Relaxed structures from a DFT study of a neutral P atom on Ge's site in clean Ge(001)-2×1, strained by −3.0% in its plane

They can include metastable forms and reference structures, such as a clean host or a free molecule. Learned potentials proposed many of the starting structures, and made any amorphous part.

A slab (Ge111H16P), relaxed in r2SCAN+rVV10 with the first 32 atoms held:
128
Lattice="10.975 0 0 0 10.975 0 0 0 32.5" pbc="T T F"
H 3.304 0.56 6
H 8.791 0.56 6
H 4.928 2.184 6
H 10.415 2.184 6
H 0.56 3.304 6
H 6.047 3.304 6
H 2.184 4.928 6
H 7.671 4.928 6
H 3.304 6.047 6
H 8.791 6.047 6
H 4.928 7.671 6
H 10.415 7.671 6
H 0.56 8.791 6
H 6.047 8.791 6
H 2.184 10.415 6
H 7.671 10.415 6
Ge 4.116 1.372 7.026
Ge 9.603 1.372 7.026
Ge 1.372 4.116 7.026
Ge 6.859 4.116 7.026
Ge 4.116 6.859 7.026
Ge 9.603 6.859 7.026
Ge 1.372 9.603 7.026
Ge 6.859 9.603 7.026
Ge 0 0 8.47
Ge 5.487 0 8.47
Ge 2.744 2.744 8.47
Ge 8.231 2.744 8.47
Ge 0 5.487 8.47
Ge 5.487 5.487 8.47
Ge 2.744 8.231 8.47
Ge 8.231 8.231 8.47
Ge 1.372 1.372 9.905
Ge 6.86 1.372 9.91
Ge 4.115 4.116 9.909
Ge 9.602 4.116 9.905
Ge 1.372 6.859 9.909
Ge 6.86 6.859 9.905
Ge 4.116 9.603 9.905
Ge 9.603 9.603 9.909
Ge 2.744 0 11.344
Ge -0.001 2.744 11.343
Ge 8.231 5.487 11.346
Ge 5.488 8.231 11.343
Ge 8.231 0 11.353
Ge 5.487 2.743 11.353
Ge 2.744 5.487 11.353
Ge 0 8.232 11.353
Ge 4.112 1.367 12.792
Ge 9.607 1.377 12.791
Ge 1.367 4.112 12.79
Ge 6.86 4.119 12.792
Ge 4.12 6.863 12.79
Ge 9.602 6.856 12.792
Ge 1.375 9.608 12.792
Ge 6.855 9.598 12.791
Ge 0.008 0.01 14.235
Ge 2.737 2.739 14.232
Ge 8.233 2.747 14.233
Ge 5.492 5.494 14.237
Ge 10.97 5.481 14.237
Ge 2.75 8.236 14.232
Ge 8.229 8.228 14.233
Ge 5.479 10.965 14.235
Ge 1.376 1.374 15.697
Ge 6.856 1.368 15.661
Ge 4.11 4.117 15.663
Ge 9.599 4.114 15.692
Ge 1.377 6.858 15.663
Ge 6.863 6.861 15.692
Ge 4.111 9.601 15.697
Ge 9.606 9.607 15.661
Ge 8.231 0 17.1
Ge 5.476 2.736 17.093
Ge 10.973 2.747 17.142
Ge 2.744 5.488 17.11
Ge 8.231 5.488 17.144
Ge 0.01 8.239 17.093
Ge 5.489 8.228 17.142
Ge 2.744 0 17.151
Ge 4.13 1.387 18.577
Ge 9.593 1.353 18.565
Ge 1.376 4.135 18.574
Ge 6.832 4.094 18.553
Ge 4.111 6.84 18.574
Ge 9.63 6.881 18.553
Ge 1.357 9.588 18.577
Ge 6.869 9.623 18.564
Ge 5.521 0.029 20.022
Ge 8.19 2.711 19.991
Ge 2.746 2.76 20.012
Ge 5.453 5.43 20.023
Ge 0.035 5.545 20.023
Ge 2.742 8.215 20.012
Ge 8.272 8.264 19.991
Ge 10.941 10.946 20.022
Ge 1.348 1.374 21.404
Ge 9.588 4.116 21.36
Ge 6.874 6.859 21.36
Ge 4.139 9.602 21.405
Ge 6.874 1.374 21.533
Ge 4.082 4.098 21.537
Ge 1.405 6.877 21.537
Ge 9.588 9.602 21.533
P 8.231 5.488 22.673
Ge 2.744 0.001 22.828
Ge 10.944 2.767 22.845
Ge 5.518 8.209 22.846
Ge 8.231 0 23.025
Ge 5.489 2.745 22.982
Ge 2.744 5.488 23.025
Ge 10.974 8.231 22.983
Ge 6.897 4.293 24.253
Ge 9.567 6.682 24.254
Ge 4.173 1.253 24.422
Ge 9.741 1.294 24.441
Ge 1.241 4.169 24.413
Ge 4.247 6.804 24.415
Ge 1.316 9.722 24.422
Ge 6.723 9.68 24.441
Ge 2.062 2.067 25.214
Ge 8.974 3.438 25.152
Ge 7.49 7.536 25.153
Ge 3.427 8.908 25.213
Ge 10.546 5.17 25.989
Ge 5.918 5.804 25.99
Ge 0.409 0.384 26.077
Ge 5.08 10.59 26.077

A slab (Ge111H16P), relaxed in r2SCAN+rVV10 with the first 32 atoms held:
128
Lattice="10.975 0 0 0 10.975 0 0 0 32.5" pbc="T T F"
H 3.304 0.56 6
H 8.791 0.56 6
H 4.928 2.184 6
H 10.415 2.184 6
H 0.56 3.304 6
H 6.047 3.304 6
H 2.184 4.928 6
H 7.671 4.928 6
H 3.304 6.047 6
H 8.791 6.047 6
H 4.928 7.671 6
H 10.415 7.671 6
H 0.56 8.791 6
H 6.047 8.791 6
H 2.184 10.415 6
H 7.671 10.415 6
Ge 4.116 1.372 7.026
Ge 9.603 1.372 7.026
Ge 1.372 4.116 7.026
Ge 6.859 4.116 7.026
Ge 4.116 6.859 7.026
Ge 9.603 6.859 7.026
Ge 1.372 9.603 7.026
Ge 6.859 9.603 7.026
Ge 0 0 8.47
Ge 5.487 0 8.47
Ge 2.744 2.744 8.47
Ge 8.231 2.744 8.47
Ge 0 5.487 8.47
Ge 5.487 5.487 8.47
Ge 2.744 8.231 8.47
Ge 8.231 8.231 8.47
Ge 1.372 1.372 9.903
Ge 6.86 1.371 9.91
Ge 4.116 4.116 9.914
Ge 9.603 4.116 9.903
Ge 1.371 6.86 9.91
Ge 6.859 6.859 9.903
Ge 4.116 9.603 9.903
Ge 9.603 9.603 9.911
Ge 2.744 0 11.34
Ge 0 2.744 11.34
Ge 8.231 5.487 11.34
Ge 5.487 8.231 11.34
Ge 8.231 0 11.356
Ge 5.49 2.742 11.357
Ge 2.741 5.49 11.357
Ge 0 8.231 11.356
Ge 4.111 1.363 12.792
Ge 9.609 1.379 12.79
Ge 1.363 4.111 12.792
Ge 6.869 4.119 12.792
Ge 4.119 6.869 12.792
Ge 9.596 6.854 12.79
Ge 1.379 9.609 12.79
Ge 6.854 9.596 12.79
Ge 0.007 0.007 14.231
Ge 2.734 2.734 14.23
Ge 8.248 2.755 14.239
Ge 5.494 5.495 14.227
Ge 10.961 5.48 14.237
Ge 2.755 8.248 14.239
Ge 8.221 8.221 14.234
Ge 5.48 10.961 14.237
Ge 6.865 1.368 15.649
Ge 4.115 4.115 15.647
Ge 1.368 6.866 15.649
Ge 1.372 1.371 15.696
Ge 9.605 4.119 15.718
Ge 6.855 6.854 15.697
Ge 4.12 9.605 15.718
Ge 9.603 9.603 15.652
Ge 5.491 2.744 17.076
Ge 2.744 5.491 17.076
Ge 10.974 8.234 17.088
Ge 8.234 10.974 17.087
Ge 2.74 0.013 17.162
Ge 0.013 2.74 17.162
Ge 8.218 5.493 17.166
Ge 5.493 8.218 17.165
Ge 4.158 1.406 18.569
Ge 9.581 1.351 18.562
Ge 6.831 4.07 18.575
Ge 1.406 4.157 18.569
Ge 4.07 6.831 18.575
Ge 9.619 6.89 18.565
Ge 1.351 9.581 18.562
Ge 6.891 9.619 18.564
Ge 5.516 0.017 19.997
Ge 8.203 2.703 20.02
Ge 2.799 2.799 20.031
Ge 0.018 5.516 19.998
Ge 5.451 5.451 20.021
Ge 2.704 8.203 20.02
Ge 8.266 8.266 20.023
Ge 10.961 10.961 19.995
Ge 1.382 1.383 21.387
Ge 9.604 4.117 21.369
Ge 6.856 6.857 21.396
Ge 4.116 9.605 21.369
Ge 6.84 1.362 21.526
P 4.13 4.129 21.525
Ge 1.362 6.84 21.526
Ge 9.625 9.625 21.546
Ge 10.969 2.747 22.792
Ge 8.254 5.498 22.796
Ge 5.497 8.255 22.796
Ge 2.745 10.971 22.791
Ge 8.231 0.014 23.03
Ge 5.474 2.766 22.997
Ge 2.767 5.474 22.997
Ge 0.014 8.231 23.03
Ge 3.951 1.43 24.374
Ge 9.566 1.521 24.397
Ge 1.432 3.95 24.376
Ge 7.003 4.098 24.375
Ge 9.469 6.913 24.402
Ge 4.099 7.003 24.375
Ge 6.915 9.468 24.402
Ge 1.522 9.565 24.396
Ge 0.693 0.692 25.195
Ge 10.318 4.82 25.188
Ge 6.188 6.187 25.206
Ge 4.822 10.317 25.187
Ge 8.634 3.147 26.04
Ge 3.148 8.634 26.04
Ge 2.361 2.359 26.06
Ge 7.853 7.852 26.066

A slab (Ge111H16P), relaxed in r2SCAN+rVV10 with the first 32 atoms held:
128
Lattice="10.975 0 0 0 10.975 0 0 0 32.5" pbc="T T F"
H 3.304 0.56 6
H 8.791 0.56 6
H 4.928 2.184 6
H 10.415 2.184 6
H 0.56 3.304 6
H 6.047 3.304 6
H 2.184 4.928 6
H 7.671 4.928 6
H 3.304 6.047 6
H 8.791 6.047 6
H 4.928 7.671 6
H 10.415 7.671 6
H 0.56 8.791 6
H 6.047 8.791 6
H 2.184 10.415 6
H 7.671 10.415 6
Ge 4.116 1.372 7.026
Ge 9.603 1.372 7.026
Ge 1.372 4.116 7.026
Ge 6.859 4.116 7.026
Ge 4.116 6.859 7.026
Ge 9.603 6.859 7.026
Ge 1.372 9.603 7.026
Ge 6.859 9.603 7.026
Ge 0 0 8.47
Ge 5.487 0 8.47
Ge 2.744 2.744 8.47
Ge 8.231 2.744 8.47
Ge 0 5.487 8.47
Ge 5.487 5.487 8.47
Ge 2.744 8.231 8.47
Ge 8.231 8.231 8.47
Ge 1.372 1.372 9.903
Ge 6.86 1.372 9.91
Ge 4.116 4.115 9.914
Ge 9.603 4.115 9.903
Ge 1.372 6.86 9.91
Ge 6.859 6.859 9.903
Ge 4.116 9.603 9.903
Ge 9.603 9.603 9.911
Ge 2.744 0 11.341
Ge 0 2.744 11.34
Ge 8.231 5.487 11.34
Ge 5.487 8.231 11.34
Ge 8.231 0 11.356
Ge 5.49 2.742 11.357
Ge 2.742 5.489 11.357
Ge 0 8.231 11.356
Ge 4.112 1.362 12.792
Ge 9.61 1.377 12.791
Ge 1.362 4.112 12.792
Ge 6.869 4.12 12.792
Ge 4.12 6.868 12.792
Ge 9.597 6.852 12.79
Ge 1.378 9.61 12.79
Ge 6.853 9.597 12.79
Ge 0.01 0.01 14.234
Ge 2.737 2.737 14.227
Ge 8.245 2.751 14.237
Ge 5.498 5.497 14.23
Ge 10.958 5.476 14.24
Ge 2.751 8.245 14.237
Ge 8.225 8.224 14.231
Ge 5.476 10.958 14.239
Ge 6.863 1.365 15.649
Ge 4.116 4.116 15.648
Ge 1.366 6.863 15.65
Ge 1.377 1.376 15.697
Ge 9.602 4.111 15.719
Ge 6.861 6.86 15.696
Ge 4.112 9.601 15.719
Ge 9.604 9.604 15.652
Ge 5.488 2.74 17.076
Ge 2.741 5.487 17.076
Ge 10.973 8.232 17.088
Ge 8.233 10.972 17.087
Ge 2.738 0.013 17.166
Ge 0.014 2.737 17.166
Ge 8.219 5.491 17.162
Ge 5.492 8.218 17.162
Ge 9.588 1.34 18.565
Ge 4.161 1.399 18.575
Ge 6.825 4.074 18.57
Ge 1.401 4.161 18.575
Ge 4.074 6.825 18.57
Ge 9.626 6.879 18.563
Ge 1.342 9.587 18.565
Ge 6.881 9.625 18.562
Ge 5.528 0.028 20.02
Ge 8.214 2.715 19.997
Ge 2.782 2.781 20.021
Ge 5.433 5.432 20.033
Ge 0.029 5.527 20.022
Ge 2.716 8.213 19.998
Ge 8.245 8.245 19.996
Ge 10.941 10.94 20.024
Ge 1.375 1.376 21.395
Ge 9.601 4.114 21.369
Ge 6.847 6.851 21.389
Ge 4.113 9.602 21.37
Ge 6.868 1.393 21.526
P 4.099 4.102 21.524
Ge 1.392 6.869 21.527
Ge 9.581 9.58 21.547
Ge 10.952 2.734 22.795
Ge 8.237 5.487 22.79
Ge 5.484 8.239 22.793
Ge 2.733 10.955 22.796
Ge 8.217 0.002 23.029
Ge 5.463 2.759 22.996
Ge 2.758 5.466 22.999
Ge 0.002 8.218 23.03
Ge 4.133 1.229 24.375
Ge 9.739 1.316 24.4
Ge 1.228 4.131 24.374
Ge 6.8 4.283 24.373
Ge 9.643 6.709 24.396
Ge 4.281 6.801 24.378
Ge 6.71 9.643 24.396
Ge 1.318 9.739 24.4
Ge 2.043 2.042 25.208
Ge 8.889 3.41 25.182
Ge 7.543 7.543 25.193
Ge 3.413 8.892 25.184
Ge 10.573 5.082 26.038
Ge 5.085 10.576 26.04
Ge 0.377 0.377 26.066
Ge 5.876 5.875 26.06

A slab (Ge111H16P), relaxed in r2SCAN+rVV10 with the first 32 atoms held:
128
Lattice="10.975 0 0 0 10.975 0 0 0 32.5" pbc="T T F"
H 3.304 0.56 6
H 8.791 0.56 6
H 4.928 2.184 6
H 10.415 2.184 6
H 0.56 3.304 6
H 6.047 3.304 6
H 2.184 4.928 6
H 7.671 4.928 6
H 3.304 6.047 6
H 8.791 6.047 6
H 4.928 7.671 6
H 10.415 7.671 6
H 0.56 8.791 6
H 6.047 8.791 6
H 2.184 10.415 6
H 7.671 10.415 6
Ge 4.116 1.372 7.026
Ge 9.603 1.372 7.026
Ge 1.372 4.116 7.026
Ge 6.859 4.116 7.026
Ge 4.116 6.859 7.026
Ge 9.603 6.859 7.026
Ge 1.372 9.603 7.026
Ge 6.859 9.603 7.026
Ge 0 0 8.47
Ge 5.487 0 8.47
Ge 2.744 2.744 8.47
Ge 8.231 2.744 8.47
Ge 0 5.487 8.47
Ge 5.487 5.487 8.47
Ge 2.744 8.231 8.47
Ge 8.231 8.231 8.47
Ge 1.372 1.372 9.905
Ge 6.859 1.372 9.909
Ge 4.116 4.116 9.909
Ge 9.604 4.115 9.904
Ge 1.372 6.859 9.909
Ge 6.859 6.859 9.908
Ge 4.115 9.603 9.904
Ge 9.603 9.603 9.909
Ge 2.744 0 11.344
Ge 0 2.744 11.344
Ge 8.234 5.486 11.345
Ge 5.485 8.234 11.345
Ge 8.231 0 11.352
Ge 5.488 2.744 11.352
Ge 2.744 5.488 11.352
Ge 0 8.231 11.352
Ge 4.113 1.369 12.79
Ge 9.607 1.375 12.79
Ge 1.369 4.112 12.79
Ge 6.866 4.115 12.792
Ge 4.116 6.866 12.792
Ge 9.603 6.854 12.791
Ge 1.375 9.607 12.79
Ge 6.854 9.602 12.792
Ge 0.005 0.005 14.233
Ge 5.485 0.002 14.237
Ge 2.735 2.735 14.233
Ge 8.24 2.746 14.238
Ge 0.003 5.485 14.236
Ge 5.494 5.493 14.227
Ge 2.746 8.24 14.238
Ge 8.223 8.223 14.23
Ge 1.37 1.369 15.695
Ge 6.864 1.372 15.675
Ge 4.117 4.117 15.652
Ge 9.612 4.114 15.69
Ge 1.372 6.863 15.675
Ge 6.858 6.857 15.691
Ge 4.115 9.611 15.69
Ge 9.6 9.6 15.656
Ge 2.743 0.001 17.148
Ge 0.002 2.743 17.147
Ge 5.486 2.757 17.099
Ge 2.757 5.486 17.099
Ge 8.236 5.485 17.136
Ge 5.486 8.235 17.135
Ge 10.963 8.238 17.107
Ge 8.238 10.963 17.106
Ge 4.133 1.4 18.559
Ge 9.586 1.352 18.567
Ge 1.4 4.133 18.559
Ge 6.864 4.097 18.568
Ge 4.098 6.863 18.568
Ge 9.614 6.863 18.574
Ge 1.353 9.585 18.568
Ge 6.864 9.613 18.574
Ge 5.508 0.035 20
Ge 8.193 2.694 20.021
Ge 2.795 2.795 20.009
Ge 0.036 5.507 20.001
Ge 5.481 5.481 20.005
Ge 2.695 8.192 20.022
Ge 8.253 8.253 20.038
Ge 10.955 10.955 20.006
P 6.853 6.854 21.339
Ge 1.388 1.391 21.382
Ge 9.599 4.114 21.355
Ge 4.113 9.601 21.355
Ge 6.842 1.353 21.547
Ge 1.354 6.841 21.548
Ge 4.141 4.142 21.552
Ge 9.62 9.619 21.56
Ge 8.217 5.524 22.742
Ge 5.525 8.219 22.743
Ge 2.759 0.001 22.811
Ge 10.973 2.76 22.813
Ge 8.238 0.008 23.024
Ge 5.477 2.737 23.018
Ge 2.737 5.478 23.02
Ge 0.009 8.237 23.024
Ge 6.979 4.108 24.345
Ge 4.111 6.98 24.345
Ge 3.973 1.428 24.418
Ge 9.567 1.513 24.402
Ge 1.429 3.972 24.42
Ge 9.443 6.92 24.361
Ge 6.924 9.441 24.363
Ge 1.515 9.567 24.401
Ge 10.283 4.809 25.147
Ge 4.817 10.285 25.15
Ge 0.687 0.686 25.215
Ge 6.194 6.192 25.211
Ge 8.605 3.178 25.988
Ge 3.183 8.609 25.985
Ge 2.353 2.35 26.081
Ge 7.865 7.861 26.065

A slab (Ge111H16P), relaxed in r2SCAN+rVV10 with the first 32 atoms held:
128
Lattice="10.975 0 0 0 10.975 0 0 0 32.5" pbc="T T F"
H 3.304 0.56 6
H 8.791 0.56 6
H 4.928 2.184 6
H 10.415 2.184 6
H 0.56 3.304 6
H 6.047 3.304 6
H 2.184 4.928 6
H 7.671 4.928 6
H 3.304 6.047 6
H 8.791 6.047 6
H 4.928 7.671 6
H 10.415 7.671 6
H 0.56 8.791 6
H 6.047 8.791 6
H 2.184 10.415 6
H 7.671 10.415 6
Ge 4.116 1.372 7.026
Ge 9.603 1.372 7.026
Ge 1.372 4.116 7.026
Ge 6.859 4.116 7.026
Ge 4.116 6.859 7.026
Ge 9.603 6.859 7.026
Ge 1.372 9.603 7.026
Ge 6.859 9.603 7.026
Ge 0 0 8.47
Ge 5.487 0 8.47
Ge 2.744 2.744 8.47
Ge 8.231 2.744 8.47
Ge 0 5.487 8.47
Ge 5.487 5.487 8.47
Ge 2.744 8.231 8.47
Ge 8.231 8.231 8.47
Ge 1.372 1.371 9.905
Ge 6.859 1.372 9.909
Ge 4.115 4.116 9.909
Ge 9.604 4.115 9.904
Ge 1.372 6.859 9.909
Ge 6.859 6.859 9.907
Ge 4.115 9.603 9.904
Ge 9.603 9.603 9.909
Ge 2.744 0 11.344
Ge 0 2.744 11.344
Ge 8.234 5.485 11.345
Ge 5.485 8.234 11.345
Ge 8.231 0 11.352
Ge 5.488 2.744 11.352
Ge 2.744 5.488 11.352
Ge 0 8.231 11.352
Ge 4.112 1.369 12.79
Ge 9.607 1.375 12.791
Ge 1.369 4.112 12.79
Ge 6.865 4.116 12.792
Ge 4.117 6.864 12.792
Ge 9.604 6.853 12.792
Ge 1.375 9.606 12.79
Ge 6.853 9.603 12.792
Ge 0.01 0.009 14.233
Ge 2.739 2.739 14.233
Ge 8.234 2.742 14.236
Ge 5.497 5.496 14.23
Ge 10.973 5.479 14.239
Ge 2.742 8.234 14.237
Ge 8.226 8.225 14.227
Ge 5.479 10.973 14.239
Ge 1.375 1.374 15.696
Ge 6.856 1.372 15.675
Ge 4.119 4.119 15.656
Ge 9.605 4.107 15.691
Ge 1.373 6.856 15.675
Ge 6.863 6.862 15.691
Ge 4.108 9.604 15.691
Ge 9.603 9.602 15.652
Ge 2.743 0.001 17.148
Ge 0.002 2.742 17.147
Ge 5.481 2.756 17.107
Ge 2.757 5.481 17.107
Ge 8.234 5.483 17.136
Ge 5.484 8.233 17.136
Ge 10.963 8.233 17.099
Ge 8.234 10.962 17.098
Ge 9.587 1.343 18.559
Ge 4.134 1.391 18.568
Ge 1.393 4.134 18.567
Ge 6.856 4.105 18.574
Ge 4.106 6.855 18.574
Ge 9.623 6.854 18.569
Ge 1.345 9.585 18.56
Ge 6.856 9.621 18.568
Ge 5.527 0.048 20.022
Ge 8.212 2.708 19.999
Ge 2.763 2.764 20.007
Ge 0.051 5.525 20.023
Ge 5.466 5.465 20.039
Ge 2.709 8.21 20.001
Ge 8.238 8.238 20.004
Ge 10.924 10.924 20.011
P 6.865 6.867 21.339
Ge 1.353 1.355 21.385
Ge 9.604 4.118 21.354
Ge 4.118 9.605 21.356
Ge 6.877 1.391 21.547
Ge 1.39 6.877 21.548
Ge 4.098 4.1 21.562
Ge 9.577 9.576 21.552
Ge 8.193 5.502 22.74
Ge 5.5 8.194 22.743
Ge 10.956 2.745 22.814
Ge 2.744 10.96 22.813
Ge 8.24 0.005 23.018
Ge 5.481 2.735 23.024
Ge 2.734 5.482 23.026
Ge 0.006 8.241 23.021
Ge 9.61 6.737 24.346
Ge 6.74 9.607 24.345
Ge 4.152 1.231 24.403
Ge 9.744 1.312 24.421
Ge 1.23 4.15 24.403
Ge 6.798 4.278 24.359
Ge 4.276 6.797 24.364
Ge 1.317 9.744 24.42
Ge 3.438 8.908 25.15
Ge 2.056 2.054 25.216
Ge 8.904 3.431 25.15
Ge 7.527 7.524 25.212
Ge 10.537 5.109 25.987
Ge 5.116 10.541 25.987
Ge 0.392 0.389 26.083
Ge 5.857 5.853 26.065

A slab (Ge111H16P), relaxed in r2SCAN+rVV10 with the first 32 atoms held:
128
Lattice="10.975 0 0 0 10.975 0 0 0 32.5" pbc="T T F"
H 3.304 0.56 6
H 8.791 0.56 6
H 4.928 2.184 6
H 10.415 2.184 6
H 0.56 3.304 6
H 6.047 3.304 6
H 2.184 4.928 6
H 7.671 4.928 6
H 3.304 6.047 6
H 8.791 6.047 6
H 4.928 7.671 6
H 10.415 7.671 6
H 0.56 8.791 6
H 6.047 8.791 6
H 2.184 10.415 6
H 7.671 10.415 6
Ge 4.116 1.372 7.026
Ge 9.603 1.372 7.026
Ge 1.372 4.116 7.026
Ge 6.859 4.116 7.026
Ge 4.116 6.859 7.026
Ge 9.603 6.859 7.026
Ge 1.372 9.603 7.026
Ge 6.859 9.603 7.026
Ge 0 0 8.47
Ge 5.487 0 8.47
Ge 2.744 2.744 8.47
Ge 8.231 2.744 8.47
Ge 0 5.487 8.47
Ge 5.487 5.487 8.47
Ge 2.744 8.231 8.47
Ge 8.231 8.231 8.47
Ge 1.373 1.372 9.903
Ge 6.861 1.369 9.911
Ge 4.112 4.117 9.911
Ge 9.607 4.114 9.905
Ge 1.371 6.859 9.91
Ge 6.858 6.863 9.905
Ge 4.116 9.604 9.903
Ge 9.603 9.602 9.91
Ge 2.744 0 11.341
Ge 0.007 2.744 11.346
Ge 5.487 2.744 11.349
Ge 8.232 5.488 11.337
Ge 5.488 8.238 11.346
Ge 2.737 5.486 11.358
Ge 0 8.231 11.353
Ge 8.23 10.968 11.358
Ge 4.113 1.369 12.787
Ge 9.613 1.372 12.785
Ge 1.368 4.109 12.81
Ge 6.865 4.12 12.783
Ge 4.116 6.869 12.785
Ge 9.596 6.853 12.786
Ge 1.378 9.607 12.787
Ge 6.854 9.599 12.808
Ge 0.008 0.003 14.23
Ge 5.478 0.009 14.245
Ge 2.749 2.728 14.248
Ge 8.243 2.752 14.221
Ge 5.492 5.495 14.219
Ge 10.956 5.486 14.243
Ge 2.752 8.243 14.232
Ge 8.226 8.209 14.244
Ge 1.372 1.365 15.697
Ge 6.882 1.382 15.664
Ge 4.126 4.133 15.665
Ge 9.598 4.097 15.706
Ge 6.835 6.849 15.705
Ge 1.37 6.863 15.651
Ge 4.117 9.609 15.697
Ge 9.605 9.599 15.652
Ge 2.75 0.005 17.15
Ge 5.505 2.757 17.114
Ge 2.733 5.487 17.088
Ge 10.965 8.22 17.086
Ge 8.233 10.964 17.089
Ge 0.01 2.741 17.151
Ge 8.216 5.472 17.168
Ge 5.486 8.241 17.151
Ge 9.572 1.359 18.548
Ge 4.096 6.831 18.546
Ge 4.139 1.402 18.59
Ge 1.398 4.134 18.569
P 6.843 4.09 18.554
Ge 9.615 6.878 18.59
Ge 1.351 9.573 18.565
Ge 6.885 9.622 18.57
Ge 5.505 0.011 20.008
Ge 8.17 2.721 20
Ge 2.778 2.785 20.029
Ge 5.49 5.447 19.976
Ge 0.031 5.51 20.008
Ge 2.706 8.178 20.024
Ge 8.277 8.284 20.029
Ge 10.948 10.959 20.004
Ge 1.373 1.371 21.373
Ge 9.584 4.133 21.363
Ge 6.885 6.848 21.359
Ge 4.101 9.596 21.374
Ge 6.814 1.363 21.541
Ge 4.153 4.115 21.537
Ge 1.354 6.842 21.551
Ge 9.631 9.627 21.551
Ge 10.946 2.727 22.771
Ge 8.231 5.49 22.811
Ge 5.473 8.205 22.767
Ge 2.74 10.974 22.799
Ge 8.232 0.01 23.008
Ge 5.486 2.744 23.046
Ge 2.758 5.488 23.008
Ge 0.004 8.233 23.031
Ge 3.966 1.408 24.402
Ge 9.553 1.515 24.396
Ge 1.408 3.96 24.353
Ge 7.007 4.076 24.408
Ge 9.463 6.909 24.401
Ge 4.078 6.995 24.392
Ge 6.893 9.447 24.352
Ge 1.518 9.559 24.402
Ge 0.681 0.684 25.19
Ge 10.297 4.803 25.181
Ge 6.179 6.18 25.204
Ge 4.803 10.279 25.185
Ge 2.335 2.362 26.036
Ge 7.84 7.863 26.046
Ge 3.143 8.616 26.05
Ge 8.636 3.14 26.059

A slab (Ge111H16P), relaxed in r2SCAN+rVV10 with the first 32 atoms held:
128
Lattice="10.975 0 0 0 10.975 0 0 0 32.5" pbc="T T F"
H 3.304 0.56 6
H 8.791 0.56 6
H 4.928 2.184 6
H 10.415 2.184 6
H 0.56 3.304 6
H 6.047 3.304 6
H 2.184 4.928 6
H 7.671 4.928 6
H 3.304 6.047 6
H 8.791 6.047 6
H 4.928 7.671 6
H 10.415 7.671 6
H 0.56 8.791 6
H 6.047 8.791 6
H 2.184 10.415 6
H 7.671 10.415 6
Ge 4.116 1.372 7.026
Ge 9.603 1.372 7.026
Ge 1.372 4.116 7.026
Ge 6.859 4.116 7.026
Ge 4.116 6.859 7.026
Ge 9.603 6.859 7.026
Ge 1.372 9.603 7.026
Ge 6.859 9.603 7.026
Ge 0 0 8.47
Ge 5.487 0 8.47
Ge 2.744 2.744 8.47
Ge 8.231 2.744 8.47
Ge 0 5.487 8.47
Ge 5.487 5.487 8.47
Ge 2.744 8.231 8.47
Ge 8.231 8.231 8.47
Ge 1.373 1.372 9.904
Ge 6.861 1.369 9.911
Ge 4.113 4.117 9.911
Ge 9.607 4.114 9.905
Ge 1.371 6.859 9.91
Ge 6.858 6.863 9.905
Ge 4.116 9.604 9.903
Ge 9.603 9.602 9.91
Ge 2.744 0 11.341
Ge 0.007 2.745 11.346
Ge 5.487 2.744 11.35
Ge 8.232 5.487 11.337
Ge 5.488 8.238 11.346
Ge 2.737 5.486 11.358
Ge 0 8.231 11.353
Ge 8.23 10.968 11.358
Ge 4.113 1.368 12.787
Ge 9.614 1.371 12.785
Ge 1.368 4.11 12.809
Ge 6.864 4.121 12.783
Ge 4.116 6.868 12.785
Ge 9.597 6.851 12.787
Ge 1.377 9.608 12.787
Ge 6.854 9.599 12.81
Ge 0.013 0.008 14.233
Ge 5.473 0.005 14.248
Ge 2.753 2.733 14.245
Ge 8.239 2.747 14.218
Ge 5.496 5.499 14.222
Ge 10.952 5.481 14.245
Ge 2.748 8.239 14.23
Ge 8.23 8.212 14.243
Ge 1.379 1.372 15.698
Ge 6.877 1.382 15.665
Ge 4.127 4.137 15.664
Ge 9.593 4.09 15.706
Ge 1.368 6.861 15.652
Ge 6.842 6.854 15.707
Ge 4.11 9.602 15.697
Ge 9.608 9.601 15.651
Ge 5.501 2.76 17.114
Ge 2.734 5.489 17.09
Ge 10.964 8.22 17.086
Ge 8.232 10.963 17.087
Ge 2.75 0.005 17.15
Ge 0.01 2.741 17.152
Ge 8.217 5.47 17.168
Ge 5.486 8.241 17.152
Ge 9.576 1.35 18.546
Ge 4.104 6.827 18.55
Ge 4.146 1.394 18.591
Ge 1.391 4.14 18.571
P 6.835 4.097 18.555
Ge 9.623 6.87 18.59
Ge 1.343 9.58 18.565
Ge 6.878 9.629 18.569
Ge 5.529 0.032 20.03
Ge 8.19 2.744 19.975
Ge 2.756 2.761 20.008
Ge 5.466 5.426 20.002
Ge 0.055 5.531 20.031
Ge 2.727 8.203 20.005
Ge 8.255 8.262 20.007
Ge 10.923 10.936 20.025
Ge 1.364 1.358 21.373
Ge 9.589 4.14 21.358
Ge 6.876 6.843 21.362
Ge 4.112 9.605 21.376
Ge 6.857 1.409 21.538
Ge 4.106 4.07 21.543
Ge 1.396 6.885 21.553
Ge 9.586 9.584 21.551
Ge 10.945 2.728 22.765
Ge 8.234 5.489 22.808
Ge 5.47 8.203 22.773
Ge 2.739 10.973 22.802
Ge 8.231 0.014 23.007
Ge 5.487 2.743 23.048
Ge 2.754 5.487 23.011
Ge 0.002 8.234 23.032
Ge 1.215 4.144 24.35
Ge 4.152 1.221 24.407
Ge 9.739 1.332 24.392
Ge 6.823 4.265 24.406
Ge 9.654 6.715 24.401
Ge 4.26 6.808 24.398
Ge 6.705 9.638 24.352
Ge 1.329 9.747 24.403
Ge 2.043 2.051 25.184
Ge 8.924 3.433 25.206
Ge 7.552 7.555 25.183
Ge 3.43 8.911 25.191
Ge 10.609 5.092 26.045
Ge 5.108 10.564 26.037
Ge 0.38 0.393 26.052
Ge 5.888 5.893 26.058
